Relaxed surfaces of La2Rh3Ga (R-3m)

Miller indices refer to the conventional cell with roughly a = 5.8 Å, c = 12.0 Å. A slab's termination, or an adsorbate's site, needn't be the most stable one. Unless it was free, the lattice is the bulk crystal's, which may come from another functional.

A (0001) slab (2 Ga, 4 La and 6 Rh atoms), relaxed in RPBE with the first 3 atoms held:
12
Lattice="5.838 0 0 -2.919 5.0558 0 0 0 23.3345" pbc="T T F"
La 2.919 1.685 11.469
Ga 0 3.371 11.865
La 0 0 12.261
Ga 2.867 5.026 8.036
La 2.837 1.638 8.264
Rh -0.022 1.752 9.82
Rh -1.412 4.161 9.82
Rh 1.356 4.154 9.833
Rh 3.077 0.031 13.925
Rh -1.375 2.576 13.867
Rh 1.566 2.649 13.925
La 1.075 0.621 15.409

A (0001) slab with CO added as an adsorbate (1 C, 2 Ga, 4 La, 1 O and 6 Rh atoms), relaxed in RPBE with the first 7 atoms held:
14
Lattice="5.838 0 0 -2.919 5.0558 0 0 0 23.3345" pbc="T T F"
Ga 2.867 5.026 6.786
La 2.837 1.638 7.014
Rh -0.022 1.752 8.57
Rh -1.412 4.161 8.57
Rh 1.356 4.154 8.583
La 2.919 1.685 10.219
Ga 0 3.371 10.615
La 0.024 0.015 10.948
Rh 3.084 0.05 12.656
Rh 1.592 2.634 12.656
Rh -1.295 2.617 12.851
C 3.035 1.746 13.884
La 0.66 0.362 14.277
O 2.685 1.543 15.123

A (0001) slab with CO added as an adsorbate (1 C, 2 Ga, 4 La, 1 O and 6 Rh atoms), relaxed in RPBE with the first 7 atoms held:
14
Lattice="5.838 0 0 -2.919 5.0558 0 0 0 23.3345" pbc="T T F"
Ga 2.867 5.026 6.786
La 2.837 1.638 7.014
Rh -0.022 1.752 8.57
Rh -1.412 4.161 8.57
Rh 1.356 4.154 8.583
La 2.919 1.685 10.219
Ga 0 3.371 10.615
La 0 0.022 10.951
Rh -1.514 2.683 12.705
Rh 1.481 2.674 12.701
Rh 2.904 0.197 12.893
C -0.01 3.499 13.899
La -0.012 0.687 14.262
O -0.011 3.102 15.123

A (0001) slab (2 Ga, 4 La and 6 Rh atoms), relaxed in RPBE with the first 7 atoms held:
12
Lattice="5.838 0 0 -2.919 5.0558 0 0 0 23.3345" pbc="T T F"
Ga 2.867 5.026 6.786
La 2.837 1.638 7.014
Rh -0.022 1.752 8.57
Rh -1.412 4.161 8.57
Rh 1.356 4.154 8.583
La 2.919 1.685 10.219
Ga 0 3.371 10.615
La 2.917 5.055 10.928
Rh -1.361 2.588 12.617
Rh 3.097 0.044 12.651
Rh 1.586 2.666 12.651
La 1.01 0.591 14.08
